Relaxed structures from a DFT study of the coincidence interface of Cu(111) with Mo(110)

They can include metastable forms and reference structures, such as a clean host or a free molecule. Learned potentials proposed many of the starting structures, and made any amorphous part.

A periodic cell (Cu119Mo64), relaxed in r2SCAN with the first 36 atoms held:
183
Lattice="0 8.7579 0 -12.641 0 0 0 0.8356 21.565" pbc="T T T"
Cu -12.337 0.107 1.117
Cu -9.775 0.107 1.117
Cu -4.735 0.572 1.13
Cu -11.056 2.243 1.084
Cu -12.337 4.486 1.117
Cu -9.775 4.486 1.117
Cu -4.735 4.951 1.13
Cu -11.056 6.622 1.084
Cu -7.267 0.4 1.205
Cu -2.204 0.4 1.205
Cu -8.517 2.43 1.185
Cu -0.954 2.43 1.185
Cu -6.01 2.714 1.16
Cu -3.46 2.714 1.16
Cu -7.267 4.779 1.205
Cu -2.204 4.779 1.205
Cu -8.517 6.809 1.185
Cu -0.954 6.809 1.185
Cu -6.01 7.093 1.16
Cu -3.46 7.093 1.16
Mo -12.635 2.297 20.445
Mo -9.477 2.297 20.445
Mo -11.056 4.502 20.431
Mo -12.635 6.676 20.445
Mo -9.477 6.676 20.445
Mo -11.056 8.881 20.431
Mo -6.315 2.21 20.468
Mo -3.156 2.21 20.468
Mo -7.895 4.444 20.47
Mo -4.735 4.381 20.459
Mo -1.576 4.444 20.47
Mo -6.315 6.589 20.468
Mo -3.156 6.589 20.468
Mo -7.895 8.823 20.47
Mo -4.735 8.76 20.459
Mo -1.576 8.823 20.47
Cu -12.312 1.745 3.211
Cu -9.769 1.741 3.208
Cu -11.041 3.918 3.192
Cu -8.492 3.976 3.238
Cu -0.947 3.982 3.248
Cu -12.313 6.124 3.215
Cu -9.77 6.121 3.209
Cu -11.042 8.295 3.194
Cu -8.492 8.354 3.241
Cu -0.947 8.359 3.248
Cu -7.22 1.842 3.266
Cu -2.217 1.848 3.273
Cu -4.718 1.897 3.258
Cu -5.963 4.071 3.265
Cu -3.472 4.075 3.274
Cu -7.218 6.222 3.263
Cu -2.216 6.225 3.279
Cu -4.714 6.274 3.261
Cu -5.961 8.45 3.266
Cu -3.47 8.452 3.274
Cu -11.026 1.053 5.261
Cu -8.495 1.077 5.296
Cu -5.962 1.117 5.342
Cu -3.447 1.126 5.349
Cu -0.917 1.087 5.301
Cu -9.76 3.25 5.266
Cu -12.289 3.255 5.272
Cu -7.225 3.29 5.322
Cu -2.185 3.303 5.34
Cu -11.025 5.434 5.263
Cu -8.49 5.458 5.289
Cu -5.958 5.497 5.342
Cu -0.918 5.465 5.315
Cu -12.292 7.631 5.281
Cu -9.761 7.628 5.271
Cu -7.221 7.669 5.323
Cu -2.181 7.677 5.346
Cu -4.705 3.315 5.352
Cu -3.443 5.502 5.363
Cu -4.698 7.692 5.354
Cu -12.272 0.342 7.34
Cu -9.761 0.332 7.341
Cu -11.007 2.523 7.325
Cu -12.264 4.72 7.34
Cu -9.748 4.715 7.33
Cu -11.011 6.902 7.334
Cu -7.228 0.369 7.382
Cu -4.689 0.406 7.42
Cu -2.158 0.397 7.399
Cu -8.494 2.536 7.353
Cu -5.957 2.581 7.41
Cu -3.43 2.598 7.423
Cu -0.89 2.556 7.358
Cu -7.22 4.751 7.377
Cu -4.685 4.783 7.431
Cu -2.155 4.77 7.426
Cu -8.49 6.917 7.35
Cu -0.893 6.927 7.391
Cu -5.946 6.96 7.41
Cu -3.413 6.97 7.441
Cu -9.764 1.749 9.419
Cu -12.242 1.774 9.394
Cu -7.237 1.848 9.433
Cu -10.986 3.941 9.412
Cu -8.496 3.982 9.406
Cu -0.833 4.022 9.429
Cu -12.241 6.135 9.423
Cu -9.755 6.135 9.413
Cu -7.23 6.229 9.427
Cu -11.023 8.303 9.436
Cu -8.515 8.357 9.413
Cu -0.867 8.388 9.433
Cu -4.678 1.93 9.495
Cu -2.129 1.914 9.458
Cu -5.945 4.093 9.467
Cu -3.387 4.114 9.519
Cu -2.09 6.243 9.547
Cu -4.665 6.309 9.501
Cu -5.958 8.471 9.462
Cu -3.41 8.504 9.478
Cu -8.479 1.034 11.477
Cu -0.875 1.14 11.452
Cu -5.956 1.373 11.544
Cu -12.23 3.133 11.482
Cu -9.72 3.108 11.52
Cu -7.214 3.396 11.478
Cu -11.027 5.26 11.534
Cu -8.467 5.42 11.473
Cu -5.973 5.746 11.545
Cu -12.409 7.366 11.534
Cu -9.76 7.473 11.526
Cu -7.228 7.776 11.477
Cu -2.176 7.933 11.515
Cu -11.033 0.834 11.551
Cu -3.348 1.551 11.6
Cu -4.668 3.669 11.606
Cu -1.979 3.772 11.57
Cu -3.402 5.849 11.608
Cu -4.688 8.05 11.595
Mo -1.598 2.26 13.744
Mo -0.044 4.497 13.706
Mo -1.601 6.592 13.712
Mo -0.042 8.84 13.741
Mo -4.774 2.198 13.809
Mo -11.083 2.301 13.764
Mo -7.925 2.263 13.765
Mo -6.356 4.415 13.789
Mo -3.21 4.4 13.809
Mo -9.511 4.49 13.764
Mo -7.922 6.638 13.766
Mo -4.774 6.587 13.805
Mo -11.082 6.683 13.767
Mo -6.356 8.792 13.785
Mo -3.199 8.792 13.792
Mo -9.51 8.869 13.768
Mo -6.341 2.234 16.011
Mo -3.174 2.228 16.008
Mo -9.499 2.277 15.987
Mo -0.019 2.277 15.965
Mo -7.922 4.445 15.998
Mo -4.763 4.411 16.02
Mo -1.596 4.439 15.983
Mo -11.084 4.476 15.973
Mo -6.337 6.614 16.009
Mo -3.171 6.605 15.996
Mo -0.02 6.646 15.971
Mo -9.495 6.656 15.994
Mo -7.919 8.824 15.999
Mo -4.756 8.791 16.013
Mo -1.597 8.81 15.973
Mo -11.081 8.85 15.982
Mo -4.748 2.221 18.244
Mo -11.072 2.288 18.215
Mo -7.91 2.256 18.237
Mo -1.587 2.252 18.227
Mo -6.33 4.423 18.244
Mo -3.165 4.422 18.241
Mo -9.491 4.467 18.224
Mo -0.011 4.465 18.218
Mo -7.912 6.636 18.238
Mo -4.747 6.602 18.243
Mo -1.587 6.633 18.23
Mo -11.072 6.664 18.216
Mo -9.491 8.848 18.225
Mo -6.331 8.802 18.244
Mo -3.165 8.798 18.239
Mo -0.01 8.845 18.215

A periodic cell (Cu119Mo64), relaxed in r2SCAN with the first 36 atoms held:
183
Lattice="0 8.7579 0 -12.641 0 0 0 0.8356 21.565" pbc="T T T"
Cu -12.337 0.107 1.117
Cu -9.775 0.107 1.117
Cu -4.735 0.572 1.13
Cu -11.056 2.243 1.084
Cu -12.337 4.486 1.117
Cu -9.775 4.486 1.117
Cu -4.735 4.951 1.13
Cu -11.056 6.622 1.084
Cu -7.267 0.4 1.205
Cu -2.204 0.4 1.205
Cu -8.517 2.43 1.185
Cu -0.954 2.43 1.185
Cu -6.01 2.714 1.16
Cu -3.46 2.714 1.16
Cu -7.267 4.779 1.205
Cu -2.204 4.779 1.205
Cu -8.517 6.809 1.185
Cu -0.954 6.809 1.185
Cu -6.01 7.093 1.16
Cu -3.46 7.093 1.16
Mo -12.635 2.297 20.445
Mo -9.477 2.297 20.445
Mo -11.056 4.502 20.431
Mo -12.635 6.676 20.445
Mo -9.477 6.676 20.445
Mo -11.056 8.881 20.431
Mo -6.315 2.21 20.468
Mo -3.156 2.21 20.468
Mo -7.895 4.444 20.47
Mo -4.735 4.381 20.459
Mo -1.576 4.444 20.47
Mo -6.315 6.589 20.468
Mo -3.156 6.589 20.468
Mo -7.895 8.823 20.47
Mo -4.735 8.76 20.459
Mo -1.576 8.823 20.47
Cu -12.358 1.73 3.21
Cu -9.817 1.732 3.214
Cu -11.088 3.905 3.193
Cu -8.543 3.968 3.246
Cu -0.995 3.966 3.239
Cu -12.359 6.11 3.21
Cu -9.816 6.112 3.211
Cu -11.087 8.285 3.195
Cu -8.54 8.346 3.249
Cu -0.996 8.344 3.241
Cu -7.273 1.834 3.274
Cu -2.269 1.832 3.262
Cu -4.772 1.886 3.257
Cu -6.018 4.063 3.275
Cu -3.527 4.062 3.264
Cu -7.271 6.213 3.278
Cu -2.27 6.212 3.265
Cu -4.773 6.263 3.262
Cu -6.017 8.439 3.275
Cu -3.527 8.438 3.264
Cu -11.124 1.032 5.269
Cu -8.59 1.061 5.305
Cu -6.059 1.104 5.347
Cu -3.543 1.096 5.335
Cu -1.012 1.059 5.294
Cu -12.385 3.231 5.271
Cu -9.86 3.231 5.276
Cu -7.326 3.277 5.334
Cu -4.802 3.297 5.349
Cu -2.278 3.271 5.316
Cu -11.121 5.413 5.264
Cu -8.589 5.442 5.304
Cu -1.01 5.439 5.293
Cu -3.544 5.478 5.348
Cu -12.385 7.61 5.274
Cu -9.855 7.609 5.278
Cu -2.281 7.648 5.327
Cu -7.317 7.654 5.342
Cu -6.058 5.48 5.361
Cu -4.799 7.67 5.36
Cu -9.903 0.312 7.342
Cu -11.165 2.492 7.339
Cu -12.412 4.686 7.344
Cu -9.898 4.692 7.339
Cu -11.159 6.873 7.337
Cu -12.424 0.303 7.354
Cu -2.298 0.334 7.381
Cu -7.36 0.36 7.395
Cu -4.828 0.378 7.417
Cu -8.637 2.524 7.365
Cu -3.562 2.546 7.39
Cu -1.03 2.506 7.355
Cu -6.099 2.571 7.409
Cu -7.362 4.739 7.401
Cu -2.291 4.711 7.373
Cu -4.825 4.758 7.439
Cu -8.624 6.903 7.368
Cu -6.079 6.937 7.442
Cu -3.564 6.924 7.431
Cu -1.031 6.884 7.359
Cu -12.466 1.695 9.449
Cu -9.96 1.754 9.405
Cu -2.312 1.775 9.423
Cu -7.404 1.873 9.446
Cu -11.202 3.905 9.421
Cu -1.045 3.921 9.43
Cu -8.677 4.003 9.419
Cu -12.446 6.089 9.443
Cu -9.947 6.135 9.4
Cu -2.306 6.127 9.435
Cu -11.219 8.285 9.424
Cu -8.687 8.381 9.414
Cu -4.866 1.901 9.465
Cu -3.564 4.022 9.452
Cu -6.113 4.094 9.493
Cu -7.388 6.249 9.46
Cu -1.086 8.273 9.457
Cu -3.588 8.409 9.478
Cu -6.131 8.463 9.474
Cu -4.799 6.243 9.596
Cu -1.217 0.805 11.549
Cu -11.228 0.88 11.539
Cu -8.687 1.18 11.462
Cu -3.659 1.257 11.491
Cu -9.939 3.195 11.482
Cu -2.36 3.216 11.462
Cu -7.422 3.546 11.529
Cu -11.212 5.265 11.534
Cu -1.168 5.279 11.528
Cu -8.703 5.555 11.469
Cu -2.594 7.367 11.526
Cu -9.958 7.576 11.472
Cu -7.459 7.906 11.528
Cu -6.163 1.477 11.585
Cu -12.507 3.015 11.56
Cu -4.803 3.75 11.591
Cu -6.183 5.826 11.603
Cu -12.543 7.406 11.568
Cu -4.956 8.002 11.577
Mo -3.078 4.472 13.711
Mo -4.638 6.573 13.741
Mo -3.093 8.802 13.749
Mo -7.838 2.228 13.772
Mo -4.66 2.23 13.772
Mo -10.994 2.303 13.777
Mo -1.506 2.278 13.764
Mo -6.255 4.4 13.795
Mo -12.572 4.495 13.772
Mo -9.425 4.462 13.764
Mo -7.84 6.609 13.78
Mo -10.988 6.68 13.772
Mo -1.476 6.671 13.787
Mo -9.422 8.839 13.755
Mo -6.267 8.788 13.796
Mo -12.566 8.885 13.788
Mo -6.273 2.232 16.002
Mo -12.598 2.287 15.995
Mo -9.433 2.267 15.994
Mo -3.114 2.257 15.975
Mo -7.857 4.433 16.004
Mo -4.692 4.425 15.99
Mo -11.016 4.473 15.994
Mo -1.54 4.463 15.981
Mo -9.43 6.648 15.993
Mo -6.268 6.606 15.993
Mo -3.113 6.626 15.987
Mo -12.591 6.663 16.001
Mo -7.853 8.815 15.998
Mo -4.692 8.795 15.984
Mo -1.538 8.841 15.997
Mo -11.013 8.852 15.996
Mo -4.709 2.227 18.23
Mo -11.03 2.289 18.223
Mo -7.868 2.253 18.238
Mo -1.554 2.266 18.233
Mo -6.288 4.425 18.238
Mo -3.131 4.428 18.233
Mo -12.614 4.472 18.227
Mo -9.446 4.466 18.228
Mo -7.867 6.634 18.236
Mo -4.708 6.607 18.233
Mo -1.553 6.64 18.234
Mo -11.031 6.668 18.225
Mo -9.448 8.845 18.228
Mo -6.289 8.801 18.236
Mo -3.13 8.811 18.23
Mo -12.615 8.852 18.228

A periodic cell (Cu119Mo64), relaxed in r2SCAN with the first 36 atoms held:
183
Lattice="0 8.7579 0 -12.641 0 0 0 0.8356 21.565" pbc="T T T"
Cu -12.337 0.107 1.117
Cu -9.775 0.107 1.117
Cu -4.735 0.572 1.13
Cu -11.056 2.243 1.084
Cu -12.337 4.486 1.117
Cu -9.775 4.486 1.117
Cu -4.735 4.951 1.13
Cu -11.056 6.622 1.084
Cu -7.267 0.4 1.205
Cu -2.204 0.4 1.205
Cu -8.517 2.43 1.185
Cu -0.954 2.43 1.185
Cu -6.01 2.714 1.16
Cu -3.46 2.714 1.16
Cu -7.267 4.779 1.205
Cu -2.204 4.779 1.205
Cu -8.517 6.809 1.185
Cu -0.954 6.809 1.185
Cu -6.01 7.093 1.16
Cu -3.46 7.093 1.16
Mo -12.635 2.297 20.445
Mo -9.477 2.297 20.445
Mo -11.056 4.502 20.431
Mo -12.635 6.676 20.445
Mo -9.477 6.676 20.445
Mo -11.056 8.881 20.431
Mo -6.315 2.21 20.468
Mo -3.156 2.21 20.468
Mo -7.895 4.444 20.47
Mo -4.735 4.381 20.459
Mo -1.576 4.444 20.47
Mo -6.315 6.589 20.468
Mo -3.156 6.589 20.468
Mo -7.895 8.823 20.47
Mo -4.735 8.76 20.459
Mo -1.576 8.823 20.47
Cu -12.329 1.745 3.208
Cu -9.787 1.743 3.211
Cu -11.058 3.919 3.19
Cu -8.512 3.978 3.24
Cu -0.964 3.982 3.242
Cu -12.33 6.124 3.211
Cu -9.787 6.123 3.208
Cu -11.058 8.298 3.193
Cu -8.511 8.357 3.243
Cu -0.965 8.359 3.245
Cu -7.24 1.844 3.268
Cu -2.237 1.848 3.265
Cu -4.739 1.898 3.253
Cu -5.984 4.073 3.264
Cu -3.493 4.077 3.268
Cu -7.24 6.224 3.265
Cu -2.235 6.227 3.273
Cu -4.736 6.277 3.26
Cu -5.982 8.451 3.266
Cu -3.49 8.453 3.271
Cu -11.064 1.054 5.264
Cu -8.53 1.08 5.297
Cu -5.996 1.12 5.34
Cu -3.482 1.129 5.342
Cu -0.954 1.088 5.294
Cu -12.322 3.255 5.267
Cu -9.797 3.251 5.269
Cu -7.262 3.294 5.322
Cu -4.742 3.319 5.342
Cu -2.219 3.301 5.321
Cu -11.061 5.434 5.26
Cu -8.529 5.461 5.291
Cu -5.998 5.5 5.339
Cu -0.952 5.465 5.301
Cu -12.326 7.633 5.271
Cu -9.799 7.63 5.271
Cu -7.258 7.673 5.324
Cu -2.219 7.676 5.339
Cu -3.479 5.506 5.354
Cu -4.735 7.695 5.351
Cu -12.335 0.334 7.341
Cu -9.814 0.337 7.338
Cu -11.069 2.521 7.33
Cu -0.945 2.552 7.348
Cu -12.326 4.723 7.337
Cu -9.809 4.718 7.331
Cu -11.073 6.903 7.333
Cu -7.275 0.38 7.381
Cu -4.735 0.412 7.416
Cu -2.213 0.38 7.389
Cu -8.545 2.545 7.351
Cu -6.005 2.592 7.401
Cu -3.475 2.608 7.407
Cu -7.273 4.76 7.376
Cu -4.732 4.798 7.416
Cu -2.202 4.775 7.397
Cu -8.544 6.924 7.351
Cu -0.955 6.917 7.372
Cu -5.998 6.971 7.407
Cu -3.454 6.962 7.448
Cu -12.319 1.754 9.408
Cu -9.828 1.772 9.407
Cu -7.288 1.877 9.429
Cu -2.199 1.867 9.429
Cu -11.075 3.948 9.414
Cu -8.564 4.006 9.403
Cu -0.927 3.995 9.401
Cu -12.343 6.145 9.405
Cu -9.829 6.152 9.405
Cu -7.3 6.255 9.43
Cu -11.087 8.316 9.422
Cu -0.964 8.33 9.41
Cu -8.572 8.385 9.407
Cu -4.741 1.953 9.479
Cu -6.004 4.121 9.458
Cu -3.442 4.159 9.462
Cu -4.737 6.323 9.481
Cu -6.014 8.491 9.463
Cu -3.478 8.486 9.467
Cu -0.993 5.456 11.42
Cu -11.066 0.9 11.54
Cu -0.963 1.049 11.461
Cu -8.533 1.087 11.462
Cu -3.466 1.358 11.548
Cu -12.35 3.128 11.505
Cu -9.792 3.149 11.503
Cu -7.28 3.437 11.48
Cu -2.209 3.413 11.474
Cu -11.082 5.283 11.533
Cu -8.539 5.464 11.461
Cu -3.462 5.745 11.522
Cu -6.024 5.755 11.549
Cu -12.357 7.503 11.513
Cu -9.795 7.523 11.507
Cu -7.285 7.815 11.485
Cu -2.223 7.788 11.476
Cu -6.022 1.378 11.552
Cu -4.735 3.617 11.574
Cu -4.745 7.987 11.578
Mo -1.562 6.63 13.749
Mo -7.889 2.25 13.762
Mo -4.727 2.196 13.797
Mo -11.049 2.315 13.772
Mo -1.563 2.251 13.762
Mo -6.313 4.398 13.787
Mo -3.149 4.402 13.775
Mo -12.639 4.489 13.752
Mo -9.479 4.487 13.76
Mo -7.887 6.626 13.76
Mo -4.727 6.574 13.799
Mo -11.045 6.693 13.777
Mo -6.315 8.78 13.788
Mo -3.154 8.779 13.787
Mo -12.629 8.864 13.766
Mo -9.474 8.865 13.763
Mo -6.313 2.229 16.006
Mo -3.151 2.231 16.002
Mo -12.634 2.277 15.987
Mo -9.471 2.276 15.989
Mo -7.893 4.441 15.996
Mo -4.732 4.409 16.009
Mo -1.573 4.444 15.99
Mo -11.055 4.475 15.986
Mo -6.312 6.607 16.003
Mo -3.15 6.607 16.003
Mo -12.633 6.654 15.989
Mo -9.471 6.653 15.989
Mo -7.893 8.819 15.994
Mo -4.731 8.787 16.008
Mo -1.572 8.819 15.993
Mo -11.053 8.854 15.991
Mo -4.733 2.222 18.241
Mo -11.054 2.288 18.221
Mo -7.894 2.254 18.236
Mo -1.574 2.256 18.233
Mo -6.315 4.421 18.241
Mo -3.153 4.421 18.241
Mo -12.635 4.468 18.225
Mo -9.472 4.467 18.226
Mo -7.893 6.634 18.236
Mo -4.733 6.6 18.241
Mo -1.574 6.634 18.235
Mo -11.055 6.666 18.22
Mo -12.636 8.846 18.225
Mo -9.473 8.846 18.226
Mo -6.315 8.8 18.242
Mo -3.153 8.801 18.24

A periodic cell (Cu121Mo64), relaxed in r2SCAN with the first 36 atoms held:
185
Lattice="0 8.7579 0 -12.641 0 0 0 0.8356 21.565" pbc="T T T"
Cu -12.337 0.107 1.117
Cu -9.775 0.107 1.117
Cu -4.735 0.572 1.13
Cu -11.056 2.243 1.084
Cu -12.337 4.486 1.117
Cu -9.775 4.486 1.117
Cu -4.735 4.951 1.13
Cu -11.056 6.622 1.084
Cu -7.267 0.4 1.205
Cu -2.204 0.4 1.205
Cu -8.517 2.43 1.185
Cu -0.954 2.43 1.185
Cu -6.01 2.714 1.16
Cu -3.46 2.714 1.16
Cu -7.267 4.779 1.205
Cu -2.204 4.779 1.205
Cu -8.517 6.809 1.185
Cu -0.954 6.809 1.185
Cu -6.01 7.093 1.16
Cu -3.46 7.093 1.16
Mo -12.635 2.297 20.445
Mo -9.477 2.297 20.445
Mo -11.056 4.502 20.431
Mo -12.635 6.676 20.445
Mo -9.477 6.676 20.445
Mo -11.056 8.881 20.431
Mo -6.315 2.21 20.468
Mo -3.156 2.21 20.468
Mo -7.895 4.444 20.47
Mo -4.735 4.381 20.459
Mo -1.576 4.444 20.47
Mo -6.315 6.589 20.468
Mo -3.156 6.589 20.468
Mo -7.895 8.823 20.47
Mo -4.735 8.76 20.459
Mo -1.576 8.823 20.47
Cu -12.327 1.742 3.189
Cu -9.785 1.742 3.189
Cu -4.735 1.9 3.249
Cu -11.056 3.92 3.174
Cu -8.505 3.983 3.221
Cu -0.966 3.983 3.221
Cu -5.973 4.084 3.242
Cu -3.497 4.084 3.242
Cu -12.325 6.118 3.203
Cu -9.787 6.118 3.203
Cu -4.735 6.289 3.24
Cu -11.056 8.29 3.18
Cu -8.512 8.354 3.232
Cu -0.958 8.354 3.232
Cu -7.234 1.847 3.251
Cu -2.237 1.847 3.251
Cu -7.239 6.229 3.257
Cu -2.232 6.229 3.257
Cu -5.983 8.457 3.26
Cu -3.488 8.457 3.26
Cu -11.056 1.048 5.221
Cu -12.324 3.26 5.224
Cu -9.788 3.26 5.224
Cu -8.524 1.081 5.259
Cu -5.996 1.129 5.332
Cu -3.475 1.129 5.332
Cu -0.947 1.081 5.259
Cu -7.23 3.316 5.268
Cu -4.735 3.327 5.319
Cu -2.241 3.316 5.268
Cu -11.056 5.432 5.262
Cu -8.524 5.461 5.28
Cu -5.988 5.52 5.31
Cu -3.482 5.52 5.31
Cu -0.947 5.461 5.28
Cu -12.315 7.615 5.256
Cu -9.797 7.615 5.256
Cu -7.263 7.68 5.315
Cu -4.735 7.71 5.33
Cu -2.207 7.68 5.315
Cu -11.056 2.528 7.241
Cu -8.471 2.587 7.231
Cu -1 2.587 7.231
Cu -12.307 0.304 7.278
Cu -9.804 0.304 7.278
Cu -12.313 4.712 7.327
Cu -9.798 4.712 7.327
Cu -7.248 4.784 7.342
Cu -2.222 4.784 7.342
Cu -8.539 6.914 7.345
Cu -0.931 6.914 7.345
Cu -7.281 0.389 7.372
Cu -4.735 0.42 7.402
Cu -2.19 0.389 7.372
Cu -5.985 2.605 7.382
Cu -3.486 2.605 7.382
Cu -4.735 4.81 7.372
Cu -11.056 6.899 7.368
Cu -6.001 6.987 7.381
Cu -3.47 6.987 7.381
Cu -12.483 1.806 9.133
Cu -9.629 1.806 9.133
Cu -7.234 1.857 9.416
Cu -2.237 1.857 9.416
Cu -11.056 3.898 9.419
Cu -8.492 4.014 9.357
Cu -0.979 4.014 9.357
Cu -5.985 4.124 9.421
Cu -3.485 4.124 9.421
Cu -12.303 6.116 9.421
Cu -9.809 6.116 9.421
Cu -7.271 6.258 9.421
Cu -4.735 6.322 9.445
Cu -2.2 6.258 9.421
Cu -8.556 8.354 9.397
Cu -0.915 8.354 9.397
Cu -5.999 8.477 9.446
Cu -3.472 8.477 9.446
Cu -4.735 1.933 9.478
Cu -11.056 8.371 9.545
Cu -11.056 1.819 10.864
Cu -8.648 1.046 11.439
Cu -0.823 1.046 11.439
Cu -7.136 3.35 11.446
Cu -2.335 3.35 11.446
Cu -6.015 1.293 11.546
Cu -3.456 1.293 11.546
Cu -12.591 3.309 11.531
Cu -9.521 3.309 11.531
Cu -8.335 5.375 11.489
Cu -1.136 5.375 11.489
Cu -5.961 5.748 11.539
Cu -3.509 5.748 11.539
Cu -12.524 7.287 11.548
Cu -9.588 7.287 11.548
Cu -7.229 7.824 11.49
Cu -2.241 7.824 11.49
Cu -4.735 3.58 11.561
Cu -11.056 5.236 11.562
Cu -4.735 7.96 11.586
Cu -11.056 8.883 12.149
Mo -11.056 2.335 13.702
Mo -7.879 2.245 13.755
Mo -4.735 2.204 13.79
Mo -1.592 2.245 13.755
Mo -6.317 4.4 13.781
Mo -3.154 4.4 13.781
Mo -12.627 4.507 13.791
Mo -9.485 4.507 13.791
Mo -7.855 6.628 13.789
Mo -4.735 6.572 13.821
Mo -1.616 6.628 13.789
Mo -11.056 6.684 13.815
Mo -6.296 8.777 13.811
Mo -3.175 8.777 13.811
Mo -9.347 8.836 13.877
Mo -0.124 8.836 13.877
Mo -6.315 2.235 16.013
Mo -3.155 2.235 16.013
Mo -12.634 2.282 15.986
Mo -9.478 2.282 15.986
Mo -7.895 4.439 16.002
Mo -4.735 4.404 16.017
Mo -1.576 4.439 16.002
Mo -11.056 4.464 15.998
Mo -9.472 6.645 16.026
Mo -6.312 6.603 16.026
Mo -3.158 6.603 16.026
Mo 0.001 6.645 16.026
Mo -7.883 8.821 16.035
Mo -4.735 8.794 16.027
Mo -1.588 8.821 16.035
Mo -11.056 8.86 16.004
Mo -11.056 2.288 18.223
Mo -7.897 2.258 18.243
Mo -1.573 2.258 18.243
Mo -6.317 4.419 18.248
Mo -3.153 4.419 18.248
Mo -12.638 4.462 18.235
Mo -9.474 4.462 18.235
Mo -7.895 6.629 18.249
Mo -1.576 6.629 18.249
Mo -11.056 6.663 18.228
Mo -12.636 8.849 18.235
Mo -9.476 8.849 18.235
Mo -4.735 2.224 18.251
Mo -4.735 6.6 18.251
Mo -6.317 8.801 18.252
Mo -3.154 8.801 18.252
